Relaxed surfaces of Be3Ni4Si2 (R-3m)

Miller indices refer to the conventional cell with roughly a = 3.7 Å, c = 22.7 Å. A slab's termination, or an adsorbate's site, needn't be the most stable one. Unless it was free, the lattice is the bulk crystal's, which may come from another functional.

A (0001) slab (6 Be, 8 Ni and 4 Si atoms), relaxed in PBEsol:
18
Lattice="3.7115 0 0 -1.8558 3.2143 0 0 0 27.692" pbc="T T F"
Si 0 0 7.043
Ni 0 2.143 7.812
Be 1.856 1.071 8.541
Ni 0 0 9.333
Be 0 2.143 10.018
Ni 1.856 1.071 10.83
Be 0 0 11.569
Ni 0 2.143 12.279
Si 1.856 1.071 13.125
Si 0 2.143 14.567
Ni 1.856 1.071 15.413
Be 0 0 16.123
Ni 0 2.143 16.862
Be 1.856 1.071 17.674
Ni 0 0 18.359
Be 0 2.143 19.151
Ni 1.856 1.071 19.88
Si 0 0 20.649

A (11-20) slab (18 Be, 24 Ni and 12 Si atoms), relaxed in PBEsol:
54
Lattice="6.4285 0 0 2.1428 7.5781 0 0 0 23.2588" pbc="T T F"
Si 2.174 3.056 6.936
Si 6.398 4.522 6.936
Be 0 0 7.003
Be 4.296 1.431 7.025
Be 4.275 6.147 7.025
Ni 2.165 0.782 7.077
Ni 6.48 2.236 7.055
Ni 2.092 5.342 7.055
Ni 6.406 6.796 7.077
Be 3.214 0 8.839
Be 1.095 1.511 8.837
Si 5.371 3.077 8.798
Si 3.201 4.501 8.798
Be 7.476 6.067 8.837
Ni 5.372 0.748 8.866
Ni 3.259 2.225 8.88
Ni 5.312 5.353 8.88
Ni 3.199 6.83 8.866
Be 0 0 10.724
Ni 2.147 0.756 10.69
Be 4.295 1.492 10.72
Ni 6.436 2.228 10.681
Si 2.156 3.067 10.706
Si 6.415 4.511 10.706
Ni 2.135 5.35 10.681
Be 4.277 6.086 10.72
Ni 6.424 6.822 10.69
Be 3.214 0 12.534
Be 1.08 1.492 12.539
Be 7.491 6.086 12.539
Ni 5.362 0.756 12.569
Ni 3.222 2.228 12.578
Si 5.37 3.067 12.553
Si 3.201 4.511 12.553
Ni 5.35 5.35 12.578
Ni 3.21 6.822 12.569
Be 0 0 14.42
Ni 2.158 0.748 14.393
Be 4.309 1.511 14.422
Ni 6.473 2.225 14.379
Ni 2.098 5.353 14.379
Be 4.262 6.067 14.422
Ni 6.413 6.83 14.393
Si 2.156 3.077 14.461
Si 6.415 4.501 14.461
Ni 5.379 0.782 16.181
Be 1.082 1.431 16.234
Ni 3.265 2.236 16.203
Ni 5.306 5.342 16.203
Be 7.49 6.147 16.234
Ni 3.192 6.796 16.181
Be 3.214 0 16.256
Si 5.388 3.056 16.322
Si 3.183 4.522 16.322

A (01-12) slab (24 Be, 32 Ni and 16 Si atoms), relaxed in PBEsol:
72
Lattice="7.423 0 0 0 7.8753 0 0 0 26.352" pbc="T T F"
Be 0 7.849 7.248
Ni 0 2.099 7.681
Ni 3.712 2.109 7.69
Be 1.842 6.199 7.74
Be 5.581 6.199 7.74
Si 3.712 4.337 8.128
Si 0 4.306 8.16
Ni 1.845 0.387 8.279
Ni 5.578 0.387 8.279
Si 1.858 2.624 8.789
Si 5.565 2.624 8.789
Ni 0 6.475 8.84
Ni 3.712 6.54 8.763
Be 0 0.81 9.454
Be 3.712 0.801 9.452
Ni 1.862 4.838 9.462
Ni 5.561 4.838 9.462
Be 1.873 6.982 10.076
Be 5.55 6.982 10.076
Be 3.712 5.285 10.65
Ni 1.858 1.254 10.711
Ni 5.565 1.254 10.711
Be 0 5.233 10.695
Si 1.853 3.457 11.279
Si 5.57 3.457 11.279
Ni 0 7.412 11.32
Ni 3.712 7.425 11.338
Ni 1.861 5.687 11.935
Ni 5.562 5.687 11.935
Si 0 1.765 11.962
Si 3.712 1.781 11.96
Ni 0 3.979 12.544
Ni 3.712 3.996 12.53
Be 1.85 7.846 12.558
Be 5.573 7.846 12.558
Be 0 6.121 13.164
Be 3.712 6.131 13.188
Ni 0 0.381 13.822
Ni 3.712 0.397 13.808
Be 1.861 4.406 13.794
Be 5.562 4.406 13.794
Si 0 2.596 14.392
Si 3.712 2.612 14.39
Ni 1.85 6.565 14.417
Ni 5.573 6.565 14.417
Ni 0 4.828 15.014
Ni 3.712 4.84 15.032
Si 1.858 0.92 15.073
Si 5.565 0.92 15.073
Ni 1.853 3.123 15.641
Ni 5.57 3.123 15.641
Be 0 6.967 15.702
Be 3.712 7.019 15.657
Be 1.839 5.27 16.276
Be 5.584 5.27 16.276
Be 0 3.576 16.9
Be 3.712 3.567 16.898
Ni 1.849 7.414 16.89
Ni 5.574 7.414 16.89
Ni 3.712 5.777 17.512
Si 1.853 1.753 17.563
Si 5.57 1.753 17.563
Ni 0 5.712 17.589
Ni 1.866 3.99 18.073
Ni 5.557 3.99 18.073
Si 0 0.04 18.224
Si 3.712 0.071 18.192
Be 1.87 6.053 18.612
Be 5.553 6.053 18.612
Ni 0 2.268 18.662
Ni 3.712 2.278 18.671
Be 3.712 4.403 19.104

A (1 0 -1 10) slab (18 Be, 24 Ni and 12 Si atoms), relaxed in PBEsol:
54
Lattice="3.7115 0 0 0 13.1234 0 0 0 23.3342" pbc="T T F"
Be 1.856 0.057 6.998
Be 1.856 2.7 6.977
Be 1.856 5.17 7.023
Si 1.856 7.885 6.965
Si 1.856 10.42 6.981
Ni 0 11.824 6.992
Ni 0 1.379 7.116
Ni 0 6.505 7.108
Ni 0 3.924 7.172
Be 0 7.834 8.845
Si 0 10.457 8.785
Si 0 13.101 8.849
Ni 1.856 1.376 8.854
Be 0 2.658 8.914
Ni 1.856 3.968 8.944
Be 0 5.276 8.893
Ni 1.856 6.542 8.923
Ni 1.856 9.117 8.977
Si 1.856 0.014 10.673
Ni 0 3.993 10.73
Be 1.856 10.48 10.737
Ni 0 11.762 10.712
Si 1.856 2.607 10.772
Be 1.856 5.282 10.771
Ni 0 6.575 10.774
Be 1.856 7.856 10.762
Ni 0 9.176 10.752
Ni 1.856 1.263 12.604
Si 0 2.648 12.562
Ni 1.856 6.617 12.622
Be 0 7.899 12.598
Ni 1.856 9.203 12.582
Be 0 10.522 12.572
Ni 1.856 11.804 12.56
Be 0 13.097 12.563
Si 0 5.241 12.661
Ni 0 1.287 14.39
Be 1.856 2.597 14.42
Ni 0 9.262 14.357
Ni 0 11.836 14.411
Be 1.856 13.103 14.442
Ni 0 3.879 14.48
Si 1.856 5.278 14.485
Si 1.856 7.922 14.549
Be 1.856 10.545 14.489
Ni 1.856 1.331 16.162
Ni 1.856 3.876 16.218
Ni 1.856 11.874 16.226
Be 0 0.086 16.311
Be 0 5.198 16.336
Ni 1.856 6.555 16.342
Be 0 2.555 16.357
Si 0 7.959 16.353
Si 0 10.494 16.369
